Relaxed surfaces of SeBi2O4Pb2 (I4/mmm)

Miller indices refer to the conventional cell with roughly a = 3.9 Å, c = 22.1 Å. A slab's termination, or an adsorbate's site, needn't be the most stable one. Unless it was free, the lattice is the bulk crystal's, which may come from another functional.

A (001) slab (2 Bi, 4 O, 2 Pb and 1 Se atoms), relaxed in r2SCAN+rVV10:
9
Lattice="3.9127 0 0 0 3.9127 0 0 0 22.9321" pbc="T T F"
Pb 0 0 7.221
O 1.956 0 8.427
O 0 1.956 8.427
Bi 1.956 1.956 9.684
Se 0 0 11.466
Bi 1.956 1.956 13.248
O 1.956 0 14.505
O 0 1.956 14.505
Pb 0 0 15.711
